Relaxed point defects in Ca3GeO (Pnma)

Each is one defect in a periodic cell, named by the atoms that it adds and removes. Nearby atoms may have rearranged, and its site needn't be the most stable one. Unless it was free, the lattice is the bulk crystal's, which may come from another functional.

One interstitial H atom (Ca24Ge8HO8), relaxed in r2SCAN with the lattice free:
41
Lattice="-6.6588 0 6.661 -6.6602 9.4193 -0.0013 -13.323 18.8386 -13.3272" pbc="T T T"
Ca -18.42 23.602 -11.538
Ca -16.528 21.218 -10.205
Ge -13.33 16.509 -10.019
O -16.637 18.877 -10.004
Ca -14.833 18.925 -8.462
Ca -21.498 23.551 -8.454
Ca -11.488 13.979 -8.182
Ca -18.148 19.037 -8.184
Ca -13.174 16.516 -6.831
O -13.286 14.161 -6.665
O -19.946 18.855 -6.666
Ge -23.324 25.923 -6.687
Ge -9.922 11.798 -6.65
Ca -20.056 21.218 -6.497
Ca -15.077 14.354 -5.129
Ca -15.098 18.652 -5.132
Ca -11.758 14.204 -4.869
Ca -18.419 18.812 -4.871
Ca -9.87 11.798 -3.507
Ge -6.669 7.088 -3.355
O -9.966 9.435 -3.34
Ge -13.268 11.798 -3.316
O -16.635 14.139 -3.342
Ca -16.727 16.502 -3.166
Ca -8.176 9.465 -1.789
Ca -14.832 14.091 -1.799
Ca -4.845 4.541 -1.552
Ca -11.505 9.636 -1.553
Ca -6.512 7.081 -0.167
Ge -3.201 2.379 -0.066
O -6.631 4.723 0.005
Ge -10.002 7.093 -0.022
O -13.292 9.455 0.004
Ca -13.404 11.798 0.161
Ca -8.437 4.945 1.532
Ca -8.416 9.243 1.535
Ca -11.757 9.414 1.788
H -5.338 2.379 2.043
O -9.964 4.742 3.322
Ge -6.695 2.379 3.455
Ca -10.065 7.095 3.498

One interstitial H atom (Ca48Ge16HO16, charge +1), loosely relaxed in r2SCAN:
81
Lattice="-13.2972 0 0 -6.6486 -9.413 6.6692 -6.6486 9.413 6.6692" pbc="T T T"
O -13.296 -0.005 0.002
Ca -8.385 -0.181 1.592
Ca -1.756 -0.172 1.576
Ca -11.745 -0.214 1.769
Ca -5.074 -0.191 1.756
Ca -3.344 2.352 3.082
Ca -10.046 2.352 3.158
O -16.617 -4.705 3.337
O -9.968 -4.708 3.334
Ge -13.333 -2.36 3.337
Ge -6.681 -2.353 3.333
O -9.975 0.007 3.324
O -3.325 0.002 3.334
Ge -13.259 2.352 3.335
Ge -6.622 2.352 3.315
O -3.325 4.702 3.334
Ca -9.945 -2.354 3.574
Ca -16.591 -2.343 3.566
Ca -8.221 -4.889 4.915
Ca -14.841 -4.844 4.876
Ca -14.871 0.192 4.915
Ca -8.221 0.185 4.912
Ca -14.871 4.511 4.915
Ca -8.221 4.519 4.911
Ca -11.535 -4.853 5.088
Ca -18.211 -4.794 5.074
Ca -11.551 0.146 5.097
Ca -18.196 0.166 5.089
Ca -18.197 4.538 5.09
Ca -11.55 4.558 5.097
Ca -13.3 -2.35 6.432
Ca -6.664 -2.345 6.429
Ca -13.3 7.055 6.433
Ca -6.666 7.05 6.428
Ge -16.707 -7.061 6.582
O -13.308 -9.405 6.666
Ge -9.94 -7.06 6.657
O -19.944 -4.703 6.673
O -13.309 -4.716 6.666
Ge -16.652 -2.369 6.673
Ge -10.008 -2.356 6.67
O -13.298 0.001 6.674
O -6.65 0.003 6.667
Ge -16.586 2.353 6.675
Ge -9.942 2.352 6.652
O -13.298 4.704 6.674
O -6.652 4.702 6.667
Ge -16.653 7.072 6.673
Ge -10.008 7.059 6.67
Ca -19.976 -7.06 6.923
Ca -13.205 -7.06 6.869
Ca -19.95 2.352 6.922
Ca -13.283 2.352 6.925
H -15.473 -7.062 7.749
Ca -8.405 -4.536 8.245
Ca -15.052 -0.177 8.246
Ca -8.405 -0.175 8.236
Ca -15.052 4.88 8.244
Ca -8.408 4.879 8.236
Ca -15.033 -4.528 8.261
Ca -18.394 -4.495 8.439
Ca -11.723 -4.518 8.425
Ca -18.37 -0.183 8.422
Ca -11.718 -0.187 8.423
Ca -18.372 4.887 8.422
Ca -11.72 4.89 8.424
Ca -9.971 2.352 9.739
Ca -16.649 2.352 9.769
O -16.623 -4.716 9.993
Ge -13.329 -2.355 10.002
Ge -19.981 -2.349 10.006
O -23.264 -0.004 10.005
O -16.616 -0.002 10.003
Ge -19.913 2.352 10.02
Ge -13.201 2.352 10.06
Ca -23.239 -2.366 10.235
Ca -16.593 -2.356 10.244
Ca -21.489 0.135 11.546
Ca -14.87 0.182 11.584
Ca -24.86 0.083 11.741
Ca -18.184 0.143 11.757

One interstitial H atom (Ca48Ge16HO16, charge -1), loosely relaxed in r2SCAN:
81
Lattice="-13.2972 0 0 -6.6486 -9.413 6.6692 -6.6486 9.413 6.6692" pbc="T T T"
H -9.978 -0.002 0.005
O -6.674 -0.001 0.007
Ca -8.443 -0.21 1.54
Ca -11.618 -0.193 1.643
Ca -1.707 -0.188 1.605
Ca -5.074 -0.177 1.749
Ca -3.333 2.344 3.081
Ca -9.972 2.368 3.076
O -9.976 -4.721 3.35
Ge -6.684 -2.357 3.329
Ge -13.311 -2.338 3.322
O -9.972 -0.005 3.31
O -3.321 -0.002 3.325
Ge -13.278 2.346 3.331
Ge -6.613 2.352 3.341
O -3.329 4.693 3.327
Ca -9.97 -2.372 3.574
Ca -16.61 -2.345 3.574
Ca -14.893 -4.869 4.93
Ca -8.239 -4.897 4.929
Ca -14.897 0.178 4.942
Ca -8.233 0.173 4.912
Ca -8.226 4.531 4.909
Ca -11.577 0.182 5.042
Ca -14.908 4.517 4.953
Ca -18.219 -4.851 5.067
Ca -11.568 -4.907 5.077
Ca -18.207 0.173 5.082
Ca -18.189 4.49 5.103
Ca -11.568 4.52 5.061
Ca -13.274 -2.347 6.417
Ca -6.658 -2.346 6.425
Ca -13.303 7.049 6.412
Ca -6.624 7.051 6.404
Ge -16.656 -2.305 6.649
Ge -16.65 6.763 6.637
Ge -9.945 -7.073 6.665
Ge -16.607 -6.761 6.687
O -13.29 -4.696 6.67
O -6.664 -4.695 6.668
Ge -10.008 -2.346 6.669
O -13.288 0 6.668
O -6.662 0 6.672
Ge -16.598 2.302 6.679
Ge -9.947 2.343 6.663
O -13.286 4.696 6.666
O -6.66 4.696 6.665
Ge -10.009 7.068 6.668
Ca -13.334 -7.05 6.932
Ca -19.949 -7.048 6.92
Ca -19.976 2.347 6.917
Ca -13.297 2.348 6.909
Ca -15.06 -4.491 8.23
Ca -15.049 -0.174 8.248
Ca -8.385 -4.525 8.271
Ca -8.377 -0.18 8.295
Ca -15.034 4.848 8.264
Ca -8.386 4.9 8.256
Ca -18.341 -4.523 8.383
Ca -11.726 -4.533 8.426
Ca -18.348 -0.18 8.394
Ca -11.714 -0.174 8.425
Ca -18.355 4.871 8.406
Ca -11.713 4.892 8.408
Ca -16.641 2.344 9.758
Ca -9.985 2.37 9.76
O -16.62 -4.697 10.007
Ge -19.974 -2.351 9.998
Ge -13.345 -2.346 9.989
O -23.277 0.003 10.028
O -16.629 0.001 10.013
Ge -19.941 2.335 10.014
Ge -13.272 2.348 10.007
O -9.975 4.72 9.987
Ca -23.278 -2.37 10.254
Ca -16.623 -2.347 10.252
Ca -14.879 0.177 11.59
Ca -21.635 0.192 11.698
Ca -18.25 0.186 11.728
Ca -24.812 0.205 11.794
O -26.576 0.001 13.331
